Relaxed structures from a DFT study of these cases:
- an O vacancy with added N near the interface of amorphous SiO2 on amorphous InGaZnO4
- an O vacancy near the interface of amorphous SiO2 on amorphous InGaZnO4

They can include metastable forms and reference structures, such as a clean host or a free molecule. Learned potentials proposed many of the starting structures, and made any amorphous part.

A periodic cell (Ga20In20NO149Si35Zn20, charge +4, net moment 1 μB), relaxed in r2SCAN:
245
Lattice="11 0 0 0 11 0 0 0 26.3236" pbc="T T T"
O 6.943 4.538 0.026
Si 9.468 10.129 0.073
O 7.809 10.106 0.235
O 4.73 10.255 0.305
O 6.813 1.887 0.446
Zn 8.847 2.072 0.362
Zn 0.61 5.777 0.404
O 10.053 0.584 0.528
O 1.739 7.409 0.546
O 2.062 2.402 0.66
O 4.737 3.677 0.716
O 1.988 10.299 0.706
Ga 6.335 0.139 0.771
O 9.712 5.96 0.955
O 10.207 9.045 1.031
O 6.848 7.5 1.134
In 5.642 5.797 1.201
In 0.944 0.874 1.593
In 8.859 7.604 1.752
Ga 1.039 8.718 1.819
O 9.14 3.22 1.893
Zn 2.969 3.761 1.85
O 1.14 4.755 2.073
O 4.146 5.554 2.629
Zn 4.509 9.628 2.565
O 6.111 10.917 2.558
Ga 10.712 3.71 2.661
O 2.688 8.656 2.833
O 10.981 7.529 3
Zn 7.87 2.511 3.052
O 0.605 10.338 3.072
O 0.503 2.133 3.227
O 3.505 0.175 3.342
O 8.221 8.72 3.398
O 6.13 2.89 3.531
O 6.712 5.571 3.535
O 3.443 3.13 3.652
Zn 0.882 5.962 3.684
Zn 3.628 7.154 3.668
Ga 5.098 4.406 3.795
Zn 7.519 10.422 3.837
In 5.086 1.227 4.095
Ga 2.188 10.141 4.063
O 8.512 1.08 4.181
O 5.093 8.424 4.153
O 10.289 4.609 4.264
Zn 6.77 7.498 4.311
In 10.574 0.785 4.613
In 9.893 8.235 4.656
In 8.28 5.05 4.891
O 2.345 6.296 4.917
Ga 2.533 2.328 5.04
O 1.627 0.73 5.352
O 8.34 7.022 5.423
O 6.336 10.995 5.396
O 4.744 4.83 5.578
O 2.487 9.213 5.632
O 10.178 10.004 5.602
O 4.159 1.929 5.926
Zn 5.062 9.438 5.9
O 7.346 3.545 6.1
Zn 10.783 3.756 6.063
O 0.121 7.216 6.082
O 1.749 3.649 6.206
Ga 3.019 5.076 6.244
O 9.972 1.991 6.309
In 7.825 1.331 6.384
Ga 1.878 7.662 6.397
Ga 5.505 3.734 6.873
O 9.477 4.991 6.933
O 6.088 8.074 6.907
In 1.916 10.594 7.209
O 3.082 6.569 7.385
Ga 10.075 6.682 7.495
Zn 9.992 9.812 7.471
O 4.198 10.249 7.525
Ga 4.374 1.085 7.647
O 5.964 2.038 7.672
O 8.131 10.625 7.827
O 3.755 4.004 7.896
Ga 8.072 4.182 7.882
Zn 5.145 6.739 7.935
Ga 7.398 8.822 7.877
O 6.306 5.041 8.07
O 9.123 8.134 8.11
O 2.604 1.327 8.22
O 1.499 8.701 8.152
Zn 10.244 1.742 8.293
O 0.165 0.031 8.369
Ga 2.173 3.086 8.408
O 8.326 2.393 8.495
O 0.373 3.295 8.788
O 0.354 6.16 8.768
Ga 6.602 1.867 9.441
In 2.188 7.094 9.389
O 8.809 4.981 9.499
O 4.319 7.702 9.519
O 6.785 9.163 9.619
O 4.884 0.865 9.684
Ga 10.652 4.741 9.692
In 4.719 9.729 9.65
Zn 4.492 4.234 9.77
Zn 0.859 9.745 9.944
In 8.428 10.36 10.094
O 2.884 3.113 10.244
O 6.225 3.49 10.339
Ga 7.359 4.985 10.602
O 3.308 5.661 10.59
O 2.743 10.175 10.637
O 7.325 0.892 10.836
In 3.065 1.184 10.913
O 10.316 10.546 10.861
O 6.375 6.393 11.139
O 9.079 7.404 11.111
O 1.303 8.038 11.153
Ga 4.612 6.877 11.277
O 0.298 5.01 11.406
N 8.485 8.286 11.543
O 9.591 2.424 11.59
Zn 2.15 4.328 11.555
Ga 10.568 0.949 12.055
O 1.275 1.654 12.065
O 4.602 8.616 12.107
In 7.615 2.466 12.166
O 7.943 4.538 12.337
In 0.317 6.859 12.644
Zn 10.079 3.991 12.653
In 2.572 9.13 12.656
O 3.678 0.817 12.961
O 4.551 5.932 13.032
O 5.811 2.44 13.088
Zn 6.528 5.749 13.086
O 2.522 4.216 13.463
O 10.236 8.376 13.498
O 9.631 10.994 13.488
O 2.217 6.921 13.551
O 6.156 10.753 13.599
Si 5.093 1.089 13.693
Ga 5.521 8.93 13.695
O 1.151 10.245 13.675
O 10.17 5.544 13.811
Si 3.203 5.663 13.917
In 1.882 2.125 13.995
O 10.739 2.672 14.112
Si 10.646 9.791 14.09
O 6.735 7.642 14.209
Zn 7.899 0.157 14.377
O 8.079 2.164 14.552
O 3.993 9.225 14.68
O 6.604 5.204 15.044
O 4.927 1.588 15.208
Si 9.573 2.584 15.219
In 6.218 3.194 15.26
Si 9.833 5.517 15.389
O 3.629 5.6 15.488
Si 7.117 6.703 15.528
O 10.32 9.904 15.7
O 9.23 4.048 15.812
O 8.71 6.623 15.763
O 2.176 2.14 15.947
O 0.22 5.702 16.173
O 9.933 1.476 16.325
Si 4.034 9.665 16.257
O 5.501 10.347 16.501
O 7.975 10.824 16.481
O 2.806 10.629 16.59
Si 9.637 10.932 16.726
O 6.428 7.296 16.833
O 4.746 3.743 16.948
Si 3.714 5.068 17.009
Si 2.491 1.128 17.142
O 4.055 8.391 17.234
Si 6.591 0.124 17.369
O 6.369 1.767 17.422
O 2.244 4.744 17.579
Si 0.755 5.42 17.666
Si 5.21 7.467 17.892
O 4.499 6.025 18.046
O 3.773 1.567 18.071
Si 5.034 2.534 18.052
O 1.249 1.072 18.151
O 10.027 10.68 18.248
O 0.822 6.881 18.34
O 10.734 4.456 18.464
O 6.643 10.598 18.879
Si 10.991 0.721 19.077
O 5.887 8.086 19.232
O 10.079 2.029 19.336
O 5.438 3.173 19.455
O 2.764 7.952 19.737
Si 10.431 3.542 19.77
Si 1.276 7.316 19.814
Si 5.968 9.563 19.949
O 4.424 9.912 20.288
O 0.496 0.061 20.436
O 3.218 4.121 20.444
O 0.298 8.429 20.458
O 9.194 4.142 20.646
O 0.77 3.451 20.665
Si 4.783 3.923 20.737
O 1.309 6 20.742
O 5.415 5.402 20.931
Si 3.454 8.789 20.941
Si 1.835 4.538 21.157
Si 0.749 9.74 21.312
O 6.745 9.666 21.346
O 2.3 9.567 21.75
O 4.224 7.698 21.867
O 5.002 3.03 22.059
Si 8.894 3.978 22.229
Si 5.15 6.411 22.172
O 7.581 3.091 22.516
O 6.592 6.975 22.581
O 10.92 9.883 22.663
O 6.136 0.852 22.836
O 2.03 4.581 22.755
Si 6.818 10.384 22.821
O 10.245 3.381 22.887
O 9.019 8.084 22.854
Si 6.174 2.447 23.01
O 8.691 5.42 22.997
O 8.407 10.657 23.032
Si 8.032 6.887 23.259
Si 9.529 9.551 23.348
O 4.479 5.512 23.369
Si 3.049 4.964 23.936
O 6.191 9.483 23.996
Si 10.669 3.373 24.446
O 5.859 2.861 24.558
O 0.829 2.264 24.685
O 3.11 3.595 24.831
O 2.491 6.228 24.8
O 7.822 6.922 24.88
O 9.816 9.609 24.93
O 3.065 0.822 25.146
O 10.989 4.836 25.1
O 3.033 8.976 25.099
O 9.207 3.088 25.16
Si 2.311 2.277 25.366
In 8.803 5.167 25.635
In 6.305 8.332 25.628
Si 2.954 7.467 25.748
Si 3.197 10.382 25.925
Si 5.993 3.212 26.133
O 4.504 7.17 26.223

A periodic cell (Ga20In20NO149Si35Zn20, charge +4, net moment 1 μB), relaxed in r2SCAN:
245
Lattice="11 0 0 0 11 0 0 0 26.3236" pbc="T T T"
O 6.915 4.578 -0.002
Si 9.369 10.121 0.09
O 7.673 10.015 0.213
O 4.713 10.297 0.225
Zn 8.917 2.141 0.403
O 9.865 0.569 0.478
O 6.782 1.937 0.456
Zn 0.5 5.858 0.462
O 1.606 7.512 0.476
O 4.701 3.757 0.629
Ga 6.311 0.188 0.724
O 2.128 2.524 0.695
O 2.041 10.405 0.766
In 5.444 5.833 0.92
O 9.601 6.046 0.97
O 6.663 7.516 1.143
O 10.065 9.066 1.135
In 8.663 7.629 1.793
Ga 0.957 8.817 1.789
Zn 3.039 3.907 1.883
O 9.186 3.266 1.98
In 1.844 1.033 2.113
O 1.154 4.812 2.104
Zn 4.55 9.527 2.504
O 6.064 10.943 2.517
Ga 10.774 3.706 2.728
O 4.303 5.497 2.674
O 2.691 8.555 2.801
O 0.033 7.55 3.026
Zn 7.929 2.481 3.098
O 0.707 10.362 3.084
O 3.468 0.041 3.282
O 0.57 2.177 3.388
O 3.253 2.671 3.414
O 6.156 2.947 3.447
O 8.187 8.661 3.56
Zn 0.934 6.002 3.723
Zn 3.69 7.117 3.675
Ga 5.505 4.612 3.801
O 6.976 5.735 3.806
Zn 7.434 10.398 3.813
In 5.015 1.295 3.979
O 5.124 8.412 4.133
Ga 2.212 9.934 4.101
O 8.53 1 4.19
O 10.391 4.643 4.357
In 10.607 0.726 4.568
Zn 6.817 7.555 4.66
In 9.98 8.213 4.668
O 2.436 6.262 4.942
Ga 2.487 2.28 5.048
In 8.469 5.113 5.118
O 6.253 0.042 5.32
O 1.68 0.637 5.369
O 4.761 4.705 5.497
O 10.483 9.932 5.598
O 2.644 9.133 5.682
O 8.553 7.096 5.755
Zn 5.01 9.472 5.838
O 4.163 1.926 5.867
O 7.422 3.518 6.082
Zn 10.834 3.704 6.121
O 0.232 7.175 6.129
O 1.796 3.625 6.201
In 7.838 1.345 6.329
O 10.027 1.942 6.292
Ga 3.089 5.024 6.254
Ga 1.977 7.606 6.447
Ga 5.599 3.711 6.825
O 6.121 8.024 6.756
O 9.542 4.95 7.128
In 1.939 10.571 7.204
O 3.165 6.51 7.428
Zn 10.057 9.861 7.41
Ga 10.108 6.732 7.51
O 4.26 10.233 7.513
Ga 4.418 1.074 7.565
O 6.002 2.013 7.643
O 8.172 10.581 7.613
Ga 7.472 8.774 7.698
O 3.807 3.961 7.881
O 6.372 5.076 7.941
Zn 5.245 6.743 7.986
Ga 8.08 4.18 8.059
O 2.669 1.287 8.195
O 9.215 8.221 8.192
O 1.63 8.693 8.208
Zn 10.274 1.746 8.283
O 0.201 0.03 8.413
Ga 2.237 3.03 8.43
O 8.368 2.361 8.477
O 0.441 3.29 8.788
O 0.376 6.208 8.854
Ga 6.653 1.797 9.431
In 2.311 7.046 9.426
O 6.846 9.115 9.438
O 4.424 7.647 9.586
In 4.798 9.689 9.571
O 4.963 0.815 9.68
Zn 4.553 4.192 9.725
Ga 10.689 4.729 9.687
O 8.83 4.852 9.746
Zn 0.978 9.693 9.934
In 8.577 10.166 9.886
O 6.297 3.504 10.154
O 2.966 3.038 10.256
O 7.544 0.735 10.658
O 3.442 5.607 10.661
O 2.878 10.126 10.698
Ga 7.381 4.818 10.91
O 8.865 7.611 10.916
O 10.37 10.332 10.866
In 3.247 1.137 11.009
O 6.551 6.417 11.013
O 1.407 8.007 11.173
O 0.391 4.931 11.422
Ga 4.786 6.74 11.421
O 9.745 2.338 11.538
Zn 2.265 4.247 11.562
N 7.999 7.586 11.713
Ga 10.655 0.795 11.971
O 1.353 1.495 12.086
In 7.801 2.114 12.175
O 4.688 8.431 12.255
O 5.728 2.084 12.363
O 7.675 4.199 12.62
In 0.461 6.768 12.558
Zn 10.287 3.838 12.659
In 2.677 9.093 12.68
O 3.654 0.701 13.145
O 4.646 5.526 13.121
O 9.647 10.867 13.423
O 2.469 4.091 13.486
O 2.326 6.792 13.465
O 10.259 8.254 13.521
Si 5.161 1.164 13.58
O 10.003 5.585 13.707
Zn 8.604 7.328 13.666
O 1.16 10.068 13.709
O 6.142 10.758 13.666
Ga 5.513 8.968 13.823
In 1.933 1.996 14.042
In 5.969 3.966 13.98
Si 3.21 5.505 13.954
O 10.819 2.663 14.141
Si 10.645 9.733 14.106
O 8.191 1.993 14.302
Zn 7.886 0.087 14.468
O 6.858 7.863 14.456
O 3.929 9.115 14.734
O 5.212 2.199 14.805
Si 9.536 2.485 15.119
Si 9.771 5.399 15.345
O 6.403 5.308 15.408
O 3.494 5.562 15.532
O 8.67 6.595 15.641
O 9.151 3.957 15.689
Si 7.005 6.718 15.71
O 10.22 9.81 15.688
O 2.179 2.066 15.992
O 0.141 5.648 16.115
O 9.89 1.394 16.247
Si 3.983 9.672 16.285
O 5.382 10.521 16.334
O 7.913 10.755 16.485
O 2.697 10.561 16.605
Si 9.57 10.88 16.727
O 4.515 3.694 17.038
Si 3.637 5.034 17.067
O 6.53 7.417 17.052
Si 2.468 1.069 17.21
Si 6.496 0.124 17.339
O 4.15 8.482 17.334
O 6.337 1.717 17.476
O 2.135 4.836 17.643
Si 0.645 5.46 17.66
Si 5.005 2.512 18.014
O 4.456 6.05 18.027
Si 5.208 7.464 18.013
O 3.797 1.437 18.073
O 1.224 1.049 18.222
O 9.994 10.666 18.237
O 0.644 6.953 18.281
O 10.601 4.5 18.437
O 6.525 10.416 18.769
Si 10.921 0.729 19.095
O 10.007 2.048 19.285
O 5.788 7.993 19.428
O 5.393 3.119 19.456
Si 10.337 3.563 19.743
O 2.636 8.031 19.67
Si 1.165 7.357 19.756
Si 5.897 9.534 19.983
O 4.363 9.917 20.332
O 3.143 4.058 20.404
O 0.333 0.067 20.484
O 0.187 8.427 20.471
O 0.682 3.47 20.625
O 1.269 5.998 20.612
Si 4.715 3.888 20.699
O 9.121 4.155 20.651
O 5.299 5.39 20.892
Si 3.344 8.803 20.916
Si 1.774 4.545 21.09
Si 0.633 9.736 21.337
O 6.746 9.749 21.319
O 2.197 9.585 21.731
O 4.065 7.667 21.826
O 4.941 3.047 22.058
Si 5.044 6.415 22.118
Si 8.833 4.004 22.239
O 7.538 3.091 22.512
O 6.491 7.001 22.485
O 1.958 4.648 22.688
O 10.84 9.849 22.714
O 6.086 0.874 22.837
O 8.912 8.085 22.834
Si 6.764 10.411 22.818
O 10.197 3.454 22.915
Si 6.12 2.468 22.993
O 8.578 5.442 23.006
O 8.342 10.652 23.132
Si 7.896 6.909 23.225
O 4.413 5.544 23.359
Si 9.448 9.515 23.403
Si 2.954 5.038 23.886
O 6.062 9.476 23.917
O 5.813 2.879 24.543
Si 10.608 3.456 24.481
O 2.381 6.335 24.698
O 0.762 2.356 24.753
O 3.014 3.695 24.814
O 7.65 6.953 24.845
O 2.902 9.089 25.044
O 9.72 9.46 24.988
O 3.021 0.918 25.147
O 10.93 4.931 25.123
O 9.143 3.188 25.191
Si 2.257 2.366 25.394
In 8.748 5.268 25.604
In 6.233 8.444 25.619
Si 2.802 7.571 25.658
Si 3.153 10.463 25.893
Si 5.989 3.237 26.1
O 4.352 7.276 26.152

A periodic cell (Ga20In20NO149Si35Zn20, charge +1), relaxed in r2SCAN:
245
Lattice="11 0 0 0 11 0 0 0 26.3236" pbc="T T T"
Si 9.315 10.142 0.082
O 4.746 10.351 0.059
O 7.622 10.028 0.158
O 9.758 0.616 0.409
O 6.714 1.958 0.424
Zn 0.466 5.86 0.535
O 1.556 7.549 0.509
Zn 8.847 2.21 0.618
O 4.627 3.823 0.571
Ga 6.282 0.216 0.716
O 2.158 2.56 0.715
O 2.095 10.471 0.816
In 5.406 5.866 0.929
O 9.567 6.119 0.965
O 6.627 7.549 1.168
O 10.009 9.113 1.157
In 8.634 7.643 1.883
Ga 0.935 8.819 1.87
Zn 3.023 3.946 1.957
O 9.073 3.382 2.126
In 1.934 1.08 2.189
O 1.111 4.838 2.151
O 6.076 10.847 2.483
O 4.326 5.494 2.692
Zn 4.655 9.439 2.697
Ga 10.724 3.73 2.809
O 2.757 8.531 2.821
O 6.004 2.948 3.147
O 10.997 7.595 3.092
O 0.75 10.324 3.147
O 0.455 2.115 3.242
O 3.547 0.004 3.328
O 3.149 2.607 3.421
Zn 7.876 2.668 3.42
O 8.177 8.632 3.641
Ga 5.601 4.619 3.787
Zn 0.878 6.027 3.829
Zn 3.693 7.071 3.757
Zn 7.501 10.406 3.798
O 7.072 5.73 3.872
In 5.082 1.284 3.987
O 8.575 0.997 4.134
Ga 2.281 9.91 4.126
O 5.164 8.302 4.289
O 10.423 4.679 4.44
In 10.662 0.73 4.58
Zn 6.883 7.495 4.831
In 9.975 8.297 4.784
O 2.436 6.238 4.961
Ga 2.58 2.287 5.159
O 6.287 10.988 5.261
O 1.729 0.653 5.391
In 8.483 5.06 5.357
O 7.366 3.307 5.514
O 4.838 4.711 5.464
O 2.552 9.116 5.711
O 10.12 10.082 5.733
O 4.277 1.934 5.867
O 8.604 7.062 5.85
Zn 5.174 9.412 5.944
O 0.196 7.202 6.147
In 7.992 1.34 6.247
O 10.167 2.045 6.187
O 1.915 3.657 6.246
Zn 10.946 3.844 6.236
Ga 3.208 5.063 6.303
Ga 1.93 7.599 6.514
Ga 5.742 3.636 6.717
O 6.259 8.052 7.023
O 9.538 4.892 7.297
In 2.094 10.617 7.257
O 6.248 1.971 7.485
O 3.034 6.479 7.465
Ga 10.009 6.767 7.528
O 4.288 10.219 7.468
Ga 4.645 1.046 7.593
Zn 9.987 10.064 7.657
O 6.654 4.956 7.774
O 7.971 10.79 7.796
O 4.084 4.025 7.876
Ga 7.524 8.947 8.012
O 2.896 1.371 8.236
Zn 10.561 1.879 8.152
O 9.263 8.335 8.227
O 1.664 8.759 8.241
Zn 5.644 6.632 8.341
O 0.369 0.15 8.39
O 8.676 2.285 8.364
Ga 2.539 3.143 8.521
Ga 8.033 4.013 8.664
O 0.704 3.382 8.847
O 0.338 6.313 8.83
Ga 7.182 1.199 9.159
In 2.273 7.071 9.427
O 5.303 0.646 9.464
O 4.41 7.607 9.545
In 4.854 9.592 9.595
Ga 10.772 4.816 9.689
O 6.912 9.004 9.745
Zn 5.134 4.071 9.791
O 6.813 3.058 9.909
Zn 1.036 9.725 9.93
O 8.91 4.995 9.984
O 3.431 3.159 10.254
O 6.003 5.747 10.526
O 3.119 5.724 10.747
O 3.05 10.293 10.671
O 7.848 0.493 10.776
In 3.664 1.238 10.904
O 10.526 10.473 10.887
In 8.581 9.516 11.038
O 9.703 7.595 11.243
O 1.524 8.217 11.199
Ga 7.71 5.69 11.308
Ga 10.877 1.152 11.363
O 9.745 2.545 11.373
O 0.503 4.925 11.378
Ga 4.578 6.643 11.383
Zn 2.307 4.13 11.536
O 1.533 1.802 11.778
In 7.655 2.326 11.782
N 8.326 7.399 11.887
O 5.488 1.815 12.078
O 4.614 8.359 12.218
In 0.394 6.864 12.402
Zn 10.427 3.864 12.612
O 7.464 4.298 12.566
In 2.623 9.36 12.642
O 4.558 5.527 13.121
O 3.536 0.597 13.235
O 9.108 10.019 13.307
Si 5.082 1.091 13.482
O 2.486 3.963 13.496
O 2.194 6.691 13.452
O 0.936 10.456 13.542
O 10.105 5.504 13.615
O 5.977 10.671 13.624
Zn 8.726 7.728 13.723
Ga 5.38 8.874 13.795
In 1.825 1.842 13.915
Si 3.084 5.449 13.92
O 8.213 1.845 13.967
In 5.915 4.076 13.962
O 10.667 8.128 13.997
O 10.775 2.531 14.053
Si 10.579 9.73 14.076
Zn 7.756 0 14.267
O 6.753 7.927 14.534
O 5.329 2.208 14.607
O 3.765 9.1 14.693
Si 9.397 2.467 14.91
Si 9.709 5.372 15.173
O 8.957 3.955 15.386
O 6.298 5.345 15.463
O 3.404 5.537 15.51
O 8.639 6.593 15.508
O 10.237 10.153 15.624
Si 6.989 6.733 15.677
O 2.144 1.899 15.886
O 10.999 5.48 16.114
Si 3.872 9.613 16.25
O 9.599 1.597 16.259
O 5.22 10.539 16.285
O 7.777 10.771 16.395
Si 9.406 0.05 16.659
O 2.576 10.425 16.716
O 4.394 3.639 16.995
Si 3.559 5.013 17.024
O 6.599 7.345 17.109
Si 2.351 0.99 17.169
O 4.175 8.394 17.239
Si 6.377 0.104 17.252
O 6.202 1.69 17.447
O 2.064 4.823 17.644
Si 0.547 5.392 17.625
Si 4.867 2.467 17.983
O 4.427 5.993 17.994
Si 5.217 7.393 17.966
O 3.655 1.4 18.067
O 1.076 1.067 18.155
O 0.537 6.905 18.22
O 9.796 10.765 18.178
O 10.544 4.463 18.496
O 6.423 10.375 18.682
Si 10.794 0.728 19.053
O 9.917 2.045 19.374
O 5.268 3.076 19.427
O 5.713 7.958 19.409
O 2.548 8.003 19.587
Si 1.079 7.319 19.678
Si 10.272 3.555 19.807
Si 5.817 9.515 19.916
O 4.278 9.888 20.266
O 0.243 0.001 20.404
O 0.097 8.376 20.41
O 3.064 4.025 20.451
O 1.205 5.979 20.558
O 0.608 3.457 20.704
Si 4.642 3.847 20.69
O 9.073 4.168 20.726
Si 3.266 8.762 20.834
O 5.237 5.346 20.869
Si 1.701 4.553 21.111
Si 0.547 9.685 21.272
O 6.662 9.782 21.25
O 3.998 7.633 21.747
O 2.115 9.534 21.656
O 4.904 3.003 22.04
Si 4.984 6.394 22.076
Si 8.776 3.991 22.309
O 6.441 6.963 22.429
O 7.49 3.053 22.536
O 1.87 4.74 22.7
O 10.774 9.798 22.66
Si 6.71 10.38 22.779
O 6.033 0.845 22.881
O 8.851 8.049 22.852
Si 6.064 2.444 23.013
O 10.121 3.439 23.01
O 8.494 5.423 23.073
O 8.295 10.62 23.071
O 4.344 5.556 23.331
Si 7.805 6.901 23.25
Si 9.395 9.49 23.394
O 6.051 9.375 23.832
Si 2.886 5.083 23.897
O 5.743 2.91 24.534
Si 10.548 3.462 24.579
O 2.345 6.383 24.721
O 0.716 2.373 24.818
O 2.947 3.723 24.783
O 7.538 6.962 24.857
O 9.689 9.475 24.973
O 2.973 0.954 25.122
O 2.832 9.129 25.064
O 10.896 4.955 25.163
O 9.111 3.207 25.328
Si 2.225 2.399 25.424
In 8.698 5.303 25.644
In 6.165 8.507 25.65
Si 2.751 7.618 25.695
Si 3.144 10.512 25.894
Si 5.93 3.265 26.101
O 4.303 7.321 26.169
O 6.864 4.602 26.317

A periodic cell (Ga20In20NO149Si35Zn20, charge +2, net moment 1 μB), relaxed in r2SCAN:
245
Lattice="11 0 0 0 11 0 0 0 26.3236" pbc="T T T"
Si 9.346 10.166 0.066
O 4.753 10.336 0.078
O 7.653 10.028 0.177
O 9.791 0.632 0.419
O 6.724 1.951 0.434
Zn 0.491 5.855 0.485
O 1.58 7.542 0.51
Zn 8.848 2.211 0.592
O 4.641 3.818 0.587
Ga 6.294 0.206 0.718
O 2.15 2.55 0.706
O 2.102 10.454 0.818
In 5.424 5.862 0.927
O 9.595 6.113 0.929
O 10.065 9.127 1.119
O 6.631 7.556 1.166
In 8.668 7.67 1.78
Ga 0.95 8.838 1.838
Zn 3.018 3.941 1.929
O 9.081 3.388 2.099
O 1.115 4.84 2.127
In 1.932 1.081 2.181
O 6.065 10.838 2.488
O 4.3 5.503 2.679
Zn 4.636 9.443 2.675
Ga 10.726 3.737 2.782
O 2.774 8.534 2.822
O 0.018 7.623 3.09
O 0.757 10.344 3.133
O 5.996 2.919 3.156
O 3.537 0.006 3.341
O 0.475 2.141 3.261
O 3.157 2.619 3.417
Zn 7.873 2.688 3.379
O 8.2 8.666 3.527
Ga 5.556 4.59 3.754
O 7.057 5.666 3.752
Zn 0.885 6.037 3.768
Zn 3.68 7.066 3.76
Zn 7.525 10.429 3.765
In 5.081 1.261 3.992
O 8.575 1.028 4.11
Ga 2.272 9.903 4.121
O 5.16 8.303 4.311
O 10.408 4.703 4.411
Zn 6.887 7.481 4.545
In 10.659 0.726 4.551
In 9.934 8.278 4.762
O 2.405 6.239 4.969
Ga 2.565 2.29 5.14
In 8.455 5.097 5.3
O 6.328 10.986 5.274
O 1.718 0.66 5.398
O 4.824 4.725 5.446
O 7.365 3.328 5.529
O 8.459 7.107 5.749
O 2.46 9.102 5.709
O 10.046 10.086 5.687
O 4.269 1.941 5.862
Zn 5.286 9.382 5.983
In 7.99 1.33 6.224
O 10.165 2.045 6.164
Zn 10.922 3.846 6.163
O 0.131 7.199 6.171
O 1.9 3.646 6.271
Ga 3.197 5.061 6.302
Ga 1.888 7.569 6.495
Ga 5.74 3.64 6.682
In 2.097 10.605 7.242
O 9.503 4.92 7.261
O 6.191 8.148 7.291
O 4.269 10.22 7.431
O 6.239 1.977 7.478
O 2.988 6.468 7.478
Ga 4.641 1.039 7.562
Ga 10.03 6.746 7.593
Zn 9.993 10.048 7.599
O 6.618 4.953 7.783
O 4.075 4.025 7.855
O 7.98 10.79 7.853
Zn 10.564 1.869 8.109
O 9.292 8.324 8.246
Ga 7.559 8.955 8.16
O 2.908 1.359 8.27
O 8.679 2.301 8.322
O 1.649 8.752 8.264
O 0.361 0.137 8.361
Zn 5.627 6.608 8.383
Ga 2.531 3.139 8.495
Ga 8.06 4.035 8.575
O 0.7 3.336 8.898
O 0.326 6.28 8.886
Ga 7.183 1.257 9.122
O 5.332 0.615 9.438
In 2.256 7.082 9.442
In 4.894 9.567 9.547
O 4.393 7.604 9.6
Zn 5.143 4.058 9.723
Ga 10.78 4.761 9.728
O 6.837 3.097 9.909
O 8.912 4.984 9.943
O 7.001 9.006 9.941
Zn 1.091 9.778 9.914
O 3.445 3.182 10.232
O 5.971 5.739 10.529
O 3.054 10.289 10.648
O 7.876 0.597 10.741
In 3.688 1.239 10.83
O 3.058 5.758 10.811
O 10.614 10.571 10.911
In 8.683 9.74 11.022
O 9.396 7.647 11.23
O 1.448 8.243 11.244
Ga 10.934 1.271 11.344
Ga 7.656 5.493 11.26
O 9.751 2.615 11.38
O 0.493 4.951 11.416
Ga 4.551 6.64 11.416
Zn 2.317 4.105 11.55
O 1.588 1.876 11.784
In 7.643 2.333 11.807
N 8.401 7.115 11.989
O 5.47 1.766 12.056
O 4.585 8.347 12.258
In 0.464 6.839 12.461
O 7.424 4.251 12.62
In 2.627 9.409 12.64
Zn 10.444 3.881 12.667
O 4.565 5.518 13.143
O 3.517 0.549 13.233
O 9.042 9.99 13.268
Si 5.063 1.048 13.461
O 2.484 3.974 13.519
O 2.219 6.706 13.526
O 0.908 10.49 13.53
O 10.116 5.533 13.628
O 5.971 10.64 13.621
Zn 8.66 7.821 13.786
Ga 5.346 8.856 13.836
In 1.853 1.85 13.935
O 10.628 8.15 13.916
O 8.238 1.82 13.967
In 5.869 4.051 14.024
Si 3.1 5.446 13.957
Si 10.556 9.753 14.034
O 10.793 2.519 14.057
Zn 7.718 0.008 14.319
O 5.315 2.161 14.589
O 6.746 7.914 14.552
O 3.743 9.097 14.729
Si 9.412 2.461 14.915
Si 9.715 5.383 15.188
O 8.972 3.956 15.367
O 6.323 5.323 15.491
O 3.445 5.52 15.536
O 8.641 6.603 15.52
O 10.174 10.146 15.573
Si 6.989 6.72 15.709
O 2.191 1.9 15.895
O 0.006 5.487 16.121
O 9.607 1.594 16.263
Si 3.863 9.608 16.287
O 5.218 10.527 16.302
O 7.77 10.772 16.404
Si 9.402 0.047 16.659
O 2.571 10.426 16.751
O 4.41 3.628 17.013
Si 3.569 4.998 17.056
O 6.592 7.341 17.128
Si 2.365 0.998 17.19
Si 6.37 0.097 17.276
O 4.172 8.385 17.267
O 6.206 1.684 17.46
O 2.066 4.808 17.647
Si 0.553 5.387 17.638
Si 4.878 2.462 18.014
O 4.431 5.982 18.024
Si 5.213 7.386 17.998
O 1.07 1.106 18.142
O 3.664 1.396 18.096
O 0.551 6.899 18.228
O 9.825 10.751 18.163
O 10.541 4.453 18.489
O 6.429 10.363 18.696
Si 10.803 0.733 19.048
O 9.907 2.036 19.372
O 5.285 3.076 19.449
O 5.721 7.95 19.433
O 2.558 7.987 19.607
Si 1.085 7.313 19.692
Si 10.269 3.547 19.805
Si 5.821 9.508 19.936
O 4.281 9.882 20.275
O 0.274 0.001 20.384
O 3.067 4.03 20.436
O 0.103 8.378 20.41
O 1.194 5.969 20.568
O 0.611 3.446 20.693
Si 4.642 3.852 20.703
O 9.07 4.168 20.718
O 5.238 5.35 20.882
Si 3.272 8.757 20.852
Si 1.702 4.542 21.109
Si 0.557 9.689 21.267
O 6.669 9.777 21.264
O 2.119 9.531 21.666
O 4.005 7.635 21.771
O 4.886 3.013 22.058
Si 4.99 6.394 22.093
Si 8.774 3.994 22.302
O 6.447 6.965 22.445
O 7.476 3.075 22.536
O 10.771 9.823 22.643
O 1.884 4.719 22.698
O 8.855 8.065 22.848
Si 6.711 10.392 22.785
O 6.029 0.854 22.868
Si 6.057 2.451 23.015
O 10.121 3.427 22.989
O 8.512 5.43 23.075
O 8.294 10.639 23.073
O 4.353 5.552 23.346
Si 7.82 6.908 23.252
Si 9.397 9.509 23.381
O 6.053 9.395 23.846
Si 2.894 5.069 23.898
O 5.744 2.897 24.544
Si 10.557 3.442 24.554
O 2.346 6.366 24.726
O 0.724 2.352 24.794
O 2.956 3.711 24.789
O 7.562 6.968 24.862
O 9.702 9.5 24.958
O 2.983 0.941 25.129
O 10.91 4.932 25.139
O 2.847 9.118 25.061
O 9.116 3.193 25.302
Si 2.228 2.384 25.413
In 8.71 5.284 25.617
In 6.17 8.502 25.643
Si 2.767 7.606 25.688
Si 3.155 10.498 25.893
Si 5.938 3.258 26.106
O 4.319 7.308 26.159
O 6.877 4.594 26.314
